Relaxed structures: P-4m2 InGaAs2(001) [zincblende (100)] on F-43m GaAs(100)

2 cells of InGaAs2(001) on 2 of GaAs(100), with [110] along [001]; the film is strained by −3.2% and −3.2% in the plane and +3.2% along its normal. The learned potential PET-MAD placed the film on the substrate, for up to three pairs of terminations. DFT then relaxed up to 6 Å on each side of the interface, with the rest of the substrate held and the rest of the film rigid, and the same atoms of each slab alone.

The interface (32 As, 24 Ga and 8 In atoms), relaxed in r2SCAN+rVV10:
64
Lattice="3.9949 3.9949 0 -3.9949 3.9949 0 0 0 60.48" pbc="T T F"
Ga -3.994 3.994 7.936
As -0.006 2.286 8.031
As -0.003 5.702 8.031
Ga 1.994 1.995 9.539
Ga 1.993 5.991 9.538
As -2 3.992 10.986
As 1.999 3.991 10.985
Ga 0 0 12.394
Ga 0 3.995 12.394
As 0 1.998 13.806
As 0 5.992 13.806
Ga -1.998 1.998 15.219
Ga 1.998 1.998 15.219
As -1.998 3.995 16.631
As 1.997 3.995 16.631
Ga 0 0 18.043
Ga 0 3.995 18.043
As 0 1.998 19.456
As 0 5.992 19.456
Ga -1.998 1.998 20.868
Ga 1.998 1.998 20.868
As -1.998 3.995 22.281
As 1.997 3.995 22.281
Ga -0.001 0.003 23.69
Ga -0.001 3.998 23.69
As -0.002 2 25.1
As -0.002 5.996 25.1
Ga -1.999 2.004 26.511
Ga 1.995 2.004 26.51
As -2 4 27.921
As 1.995 4.001 27.921
Ga -0.004 0.009 29.332
Ga -0.003 4.003 29.332
As -0.002 2.005 30.736
As -0.001 6.001 30.735
In -1.999 2.008 32.38
In 1.995 2.008 32.381
As -2.001 4.006 34.028
As 1.993 4.005 34.028
Ga -0.005 0.015 35.432
Ga -0.005 4.01 35.432
As -0.005 2.013 36.839
As -0.005 6.008 36.839
In -2.002 2.013 38.492
In 1.993 2.013 38.492
As -2.002 4.01 40.145
As 1.993 4.01 40.145
Ga -0.005 0.015 41.552
Ga -0.005 4.01 41.552
As -0.005 2.013 42.959
As -0.005 6.008 42.959
In -2.002 2.013 44.612
In 1.993 2.013 44.612
As -2.002 4.01 46.265
As 1.993 4.01 46.265
Ga -0.005 0.015 47.672
Ga -0.005 4.01 47.672
As -0.003 2.016 49.067
As -0.003 6.004 49.068
In -2 2.015 50.744
In 1.995 2.015 50.742
As -2.293 4.013 52.477
Ga -0.002 4.016 52.544
As 2.29 4.011 52.48

The strained slab of P-4m2 InGaAs2(001) [zincblende (100)] alone (16 As, 8 Ga and 8 In atoms), relaxed in r2SCAN+rVV10:
32
Lattice="3.9949 3.9949 0 -3.9949 3.9949 0 0 0 35.84" pbc="T T F"
Ga -0.005 0.012 6.92
As -0.005 2.296 6.992
As -0.005 5.718 6.993
In -2.003 2.009 8.739
In 1.992 2.01 8.738
As -2.005 4.008 10.398
As 1.995 4.007 10.398
Ga -0.005 0.015 11.796
Ga -0.005 4.01 11.796
As -0.005 2.013 13.203
As -0.005 6.008 13.203
In -2.002 2.013 14.856
In 1.993 2.013 14.856
As -2.002 4.01 16.51
As 1.993 4.01 16.51
Ga -0.005 0.015 17.916
Ga -0.005 4.01 17.916
As -0.005 2.013 19.323
As -0.005 6.008 19.323
In -2.002 2.013 20.976
In 1.993 2.013 20.976
As -2.002 4.01 22.63
As 1.993 4.01 22.63
Ga -0.005 0.015 24.036
Ga -0.005 4.01 24.036
As -0.003 2.016 25.431
As -0.003 6.004 25.433
In -2 2.015 27.108
In 1.995 2.015 27.107
As -2.293 4.013 28.841
As 2.29 4.011 28.844
Ga -0.002 4.016 28.908

The interface (32 As, 24 Ga and 8 In atoms), relaxed in r2SCAN+rVV10:
64
Lattice="3.9949 3.9949 0 -3.9949 3.9949 0 0 0 60.48" pbc="T T F"
Ga -3.994 3.994 7.931
As -0.006 2.286 8.026
As -0.003 5.702 8.026
Ga 1.994 1.995 9.534
Ga 1.993 5.991 9.533
As -2 3.992 10.981
As 1.999 3.991 10.98
Ga 0 0 12.389
Ga 0 3.995 12.389
As 0 1.998 13.801
As 0 5.992 13.801
Ga -1.998 1.998 15.214
Ga 1.998 1.998 15.214
As -1.998 3.995 16.626
As 1.997 3.995 16.626
Ga 0 0 18.038
Ga 0 3.995 18.038
As 0 1.998 19.451
As 0 5.992 19.451
Ga -1.998 1.998 20.863
Ga 1.998 1.998 20.863
As -1.998 3.995 22.276
As 1.997 3.995 22.276
Ga 0 0.004 23.675
Ga -0.001 3.999 23.696
As -0.003 1.983 25.095
As -0.003 6.013 25.096
Ga -2 2.004 26.507
Ga 1.993 2.003 26.506
As -1.91 4 27.912
As 1.904 4 27.91
In -0.005 0.009 29.428
Ga -0.003 4.004 29.435
As -0.006 2.093 30.952
As -0.005 5.914 30.953
Ga -2.003 2.01 32.359
Ga 1.991 2.01 32.359
As -2.014 4.008 33.763
As 2.005 4.007 33.763
In -0.006 0.016 35.41
In -0.006 4.011 35.41
As -0.006 2.014 37.063
As -0.006 6.009 37.063
Ga -2.003 2.014 38.47
Ga 1.992 2.014 38.47
As -2.003 4.011 39.876
As 1.992 4.011 39.876
In -0.006 0.016 41.53
In -0.006 4.011 41.53
As -0.006 2.014 43.183
As -0.006 6.009 43.183
Ga -2.003 2.014 44.59
Ga 1.992 2.014 44.59
As -2.003 4.011 45.996
As 1.992 4.011 45.996
In -0.006 0.016 47.65
In -0.006 4.011 47.65
As -0.005 2.031 49.297
As -0.003 5.991 49.296
Ga -2.002 2.014 50.733
Ga 1.996 2.009 50.733
As -2.449 4.011 52.212
As 2.444 4.01 52.214
In 0 3.992 52.549

The strained slab of P-4m2 InGaAs2(001) [zincblende (100)] alone (16 As, 8 Ga and 8 In atoms), relaxed in r2SCAN+rVV10:
32
Lattice="3.9949 3.9949 0 -3.9949 3.9949 0 0 0 35.84" pbc="T T F"
In -0.009 0.018 6.861
As -0.008 2.458 7.234
As -0.008 5.569 7.234
Ga -2.006 2.014 8.723
Ga 1.989 2.014 8.723
As -2.017 4.011 10.149
As 2.006 4.011 10.149
In -0.006 0.016 11.796
In -0.006 4.011 11.796
As -0.006 2.014 13.449
As -0.006 6.009 13.449
Ga -2.003 2.014 14.856
Ga 1.992 2.014 14.856
As -2.003 4.011 16.263
As 1.992 4.011 16.263
In -0.006 0.016 17.916
In -0.006 4.011 17.916
As -0.006 2.014 19.569
As -0.006 6.009 19.569
Ga -2.003 2.014 20.976
Ga 1.992 2.014 20.976
As -2.003 4.011 22.383
As 1.992 4.011 22.383
In -0.006 0.016 24.036
In -0.006 4.011 24.036
As -0.005 2.031 25.683
As -0.003 5.991 25.682
Ga -2.002 2.014 27.12
Ga 1.996 2.009 27.119
As -2.449 4.011 28.598
As 2.444 4.01 28.6
In 0 3.992 28.935

The interface (32 As, 24 Ga and 8 In atoms), relaxed in r2SCAN+rVV10:
64
Lattice="3.9949 3.9949 0 -3.9949 3.9949 0 0 0 60.48" pbc="T T F"
As 0.002 5.972 7.162
Ga -1.498 5.989 8.947
Ga 1.494 5.989 8.954
As -1.999 3.994 10.274
As 1.998 3.991 10.275
Ga 0 0.022 11.707
Ga -0.001 3.974 11.706
As 0 1.998 13.122
As 0 5.992 13.122
Ga -1.998 1.998 14.534
Ga 1.998 1.998 14.534
As -1.998 3.995 15.947
As 1.997 3.995 15.947
Ga 0 0 17.359
Ga 0 3.995 17.359
As 0 1.998 18.771
As 0 5.992 18.771
Ga -1.998 1.998 20.184
Ga 1.998 1.998 20.184
As -1.998 3.995 21.596
As 1.997 3.995 21.596
Ga 0 0 23.009
Ga 0 3.995 23.009
As -0.001 1.998 24.427
As -0.001 5.993 24.408
Ga -1.986 5.994 25.825
Ga 1.984 5.993 25.825
As -1.998 3.996 27.244
As 1.996 3.996 27.245
Ga -0.001 4.053 28.659
Ga -0.001 7.937 28.658
Ga -0.002 5.996 30.032
As -0.002 1.999 30.075
As -1.983 5.991 31.504
As 1.978 5.991 31.504
In -2.002 3.994 33.172
In 1.993 3.993 33.172
As -0.004 4.002 34.818
As -0.004 7.978 34.817
Ga -0.004 1.995 36.224
Ga -0.004 5.99 36.224
As 1.993 1.995 37.631
As 1.993 5.99 37.631
In -2.002 3.993 39.284
In 1.993 3.993 39.284
As -0.004 3.993 40.938
As 3.991 3.993 40.938
Ga -0.004 1.995 42.344
Ga -0.004 5.99 42.344
As 1.993 1.995 43.751
As 1.993 5.99 43.751
In -2.002 3.993 45.404
In 1.993 3.993 45.404
As -0.004 3.993 47.058
As 3.991 3.993 47.058
Ga -0.004 1.995 48.464
Ga -0.004 5.99 48.464
As 1.99 1.997 49.861
As 1.997 5.992 49.859
In -2 3.995 51.535
In 1.996 3.995 51.536
Ga 0.002 1.998 53.336
As -0.004 4.29 53.272
As -0.002 7.697 53.269
